Relaxed structures: Fm-3m LaS(100) on P-3m1 Ta2C(0001)

6 cells of LaS(100) on 12 of Ta2C(0001), with [01-3] along [11-20]; the film is strained by +1.9% and −4.9% in the plane and +0.7% along its normal. The learned potential PET-MAD placed the film on the substrate, for up to three pairs of terminations. DFT then relaxed up to 6 Å on each side of the interface, with the rest of the substrate held and the rest of the film rigid, and the same atoms of each slab alone.

The interface (36 C, 24 La, 24 S and 72 Ta atoms), relaxed in r2SCAN+rVV10:
156
Lattice="-9.3079 0 0 3.1026 -10.7478 0 0 0 38.4" pbc="T T F"
Ta -4.653 -9.848 7.144
Ta -1.55 -9.848 7.144
Ta 1.552 -9.848 7.144
Ta -6.204 -7.161 7.144
Ta -3.101 -7.161 7.144
Ta 0.001 -7.161 7.144
Ta -7.755 -4.474 7.144
Ta -4.653 -4.474 7.144
Ta -1.55 -4.474 7.144
Ta -6.204 -1.787 7.144
Ta -3.101 -1.787 7.144
Ta 0.001 -1.787 7.144
C -6.201 -10.743 8.41
C -3.098 -10.743 8.41
C 0.005 -10.743 8.41
C -4.649 -8.056 8.41
C -1.547 -8.056 8.41
C 1.556 -8.056 8.41
C -6.201 -5.37 8.41
C -3.098 -5.37 8.41
C 0.005 -5.37 8.41
C -7.752 -2.683 8.41
C -4.649 -2.683 8.41
C -1.547 -2.683 8.41
Ta -6.2 -8.953 9.656
Ta -3.098 -8.953 9.656
Ta 0.005 -8.953 9.656
Ta -4.649 -6.266 9.656
Ta -1.546 -6.266 9.656
Ta 1.556 -6.266 9.656
Ta -6.2 -3.579 9.656
Ta -3.098 -3.579 9.656
Ta 0.005 -3.579 9.656
Ta -7.752 -0.892 9.656
Ta -4.649 -0.892 9.656
Ta -1.546 -0.892 9.656
Ta -4.654 -9.852 12.071
Ta -1.551 -9.852 12.071
Ta 1.551 -9.852 12.071
Ta -6.205 -7.165 12.071
Ta -3.103 -7.165 12.071
Ta 0 -7.165 12.071
Ta -7.757 -4.478 12.071
Ta -4.654 -4.478 12.071
Ta -1.551 -4.478 12.071
Ta -6.205 -1.791 12.071
Ta -3.103 -1.791 12.071
Ta 0 -1.791 12.071
C -4.654 -8.061 13.324
C -1.551 -8.061 13.324
C 1.551 -8.061 13.324
C -6.205 -5.374 13.324
C -3.103 -5.374 13.324
C 0 -5.374 13.324
C -7.757 -2.687 13.324
C -4.654 -2.687 13.324
C -1.551 -2.687 13.324
C -6.205 0 13.324
C -3.103 0 13.324
C 0 0 13.324
Ta -6.205 -8.957 14.576
Ta -3.103 -8.957 14.576
Ta 0 -8.957 14.576
Ta -4.654 -6.269 14.576
Ta -1.551 -6.269 14.576
Ta 1.551 -6.269 14.576
Ta -6.205 -3.583 14.576
Ta -3.103 -3.583 14.576
Ta 0 -3.583 14.576
Ta -7.757 -0.896 14.576
Ta -4.654 -0.896 14.576
Ta -1.551 -0.896 14.576
Ta -4.684 -9.868 16.995
Ta -1.531 -9.882 17.017
Ta -3.121 -7.181 16.99
Ta 0.02 -7.198 17.004
Ta -7.746 -4.502 16.995
Ta -4.665 -4.508 17.041
Ta -1.558 -4.491 17.002
Ta -6.191 -1.816 17.005
Ta -3.128 -1.794 17.035
Ta -0.016 -1.812 17.003
Ta 1.535 -9.856 17.07
Ta -6.21 -7.189 17.069
C -1.523 -8.084 18.207
C -3.117 -5.38 18.247
C 0.002 -5.374 18.215
C -7.767 -2.702 18.222
C -1.558 -2.703 18.226
C -6.181 -0.027 18.209
C -4.69 -8.063 18.268
C 1.557 -8.084 18.325
C -6.182 -5.398 18.302
C -4.65 -2.688 18.276
C -3.12 -0.005 18.332
C -0.029 -0.011 18.259
Ta -3.101 -8.961 19.344
Ta -1.562 -6.293 19.384
Ta -7.753 -0.875 19.385
Ta 1.538 -6.239 19.479
Ta -6.227 -3.584 19.48
Ta -3.076 -3.582 19.495
Ta 0.002 -3.594 19.512
Ta -1.551 -0.955 19.494
Ta -6.195 -9.011 19.62
Ta -0.023 -8.903 19.615
Ta -4.583 -6.293 19.625
Ta -4.704 -0.886 19.613
S -7.678 -4.504 21.428
S -1.706 -2.664 21.565
La -3.089 -8.973 22.207
La -1.113 -5.385 22.256
La -4.661 -3.604 22.298
La -8.196 -1.807 22.26
S -5.918 -9.753 22.392
S -0.27 -8.159 22.399
La -6.783 -7.129 22.418
S -4.018 -6.314 22.377
S -5.249 -0.879 22.388
La -2.47 -0.006 22.424
S -3.093 -8.96 25.221
La -5.934 -9.848 25.308
La -0.25 -8.079 25.311
S -6.739 -7.154 25.34
La -3.899 -6.266 25.293
S -1.062 -5.421 25.275
La -7.533 -4.456 25.31
S -4.635 -3.581 25.314
La -1.742 -2.719 25.292
S -8.228 -1.759 25.277
La -5.403 -0.91 25.298
S -2.56 -0.031 25.339
S -5.941 -9.86 28.238
La -3.093 -8.964 28.244
S -0.252 -8.068 28.238
La -6.713 -7.172 28.244
S -3.872 -6.277 28.238
La -1.025 -5.381 28.244
S -7.492 -4.486 28.238
La -4.644 -3.59 28.244
S -1.804 -2.694 28.238
La -8.264 -1.799 28.244
S -5.423 -0.903 28.238
La -2.576 -0.007 28.244
La -5.94 -9.86 31.061
La -0.252 -8.068 31.061
La -3.872 -6.277 31.061
La -7.492 -4.486 31.061
La -1.804 -2.695 31.061
La -5.423 -0.903 31.061
S -3.095 -8.964 31.325
S -6.715 -7.173 31.325
S -1.027 -5.381 31.325
S -4.647 -3.59 31.325
S -8.266 -1.799 31.325
S -2.578 -0.007 31.325

The strained slab of Fm-3m LaS(100) alone (24 La and 24 S atoms), relaxed in r2SCAN+rVV10:
48
Lattice="-9.3079 0 0 3.1026 -10.7478 0 0 0 22.4" pbc="T T F"
S -5.934 -9.857 6.633
S -0.246 -8.065 6.633
S -3.865 -6.274 6.633
S -7.485 -4.483 6.633
S -1.797 -2.691 6.633
S -5.417 -0.9 6.633
La -3.09 -8.961 6.894
La -6.71 -7.17 6.894
La -1.021 -5.378 6.894
La -4.641 -3.587 6.894
La -8.261 -1.796 6.894
La -2.573 -0.004 6.894
La -5.935 -9.857 9.67
S -3.09 -8.962 9.741
La -0.246 -8.066 9.669
S -6.71 -7.17 9.741
La -3.866 -6.275 9.67
S -1.022 -5.379 9.741
La -7.486 -4.484 9.67
S -4.642 -3.588 9.741
La -1.798 -2.692 9.669
S -8.261 -1.796 9.741
La -5.417 -0.901 9.67
S -2.573 -0.005 9.741
S -5.937 -9.858 12.659
La -3.089 -8.963 12.666
S -0.249 -8.067 12.659
La -6.709 -7.171 12.666
S -3.869 -6.276 12.659
La -1.021 -5.38 12.666
S -7.488 -4.485 12.659
La -4.641 -3.589 12.666
S -1.8 -2.693 12.659
La -8.26 -1.798 12.666
S -5.42 -0.902 12.659
La -2.572 -0.006 12.666
La -5.937 -9.859 15.482
La -0.249 -8.067 15.482
La -3.868 -6.276 15.482
La -7.488 -4.485 15.482
La -1.8 -2.693 15.482
La -5.42 -0.902 15.482
S -3.092 -8.963 15.746
S -6.711 -7.172 15.746
S -1.023 -5.38 15.746
S -4.643 -3.589 15.746
S -8.263 -1.798 15.746
S -2.575 -0.006 15.746
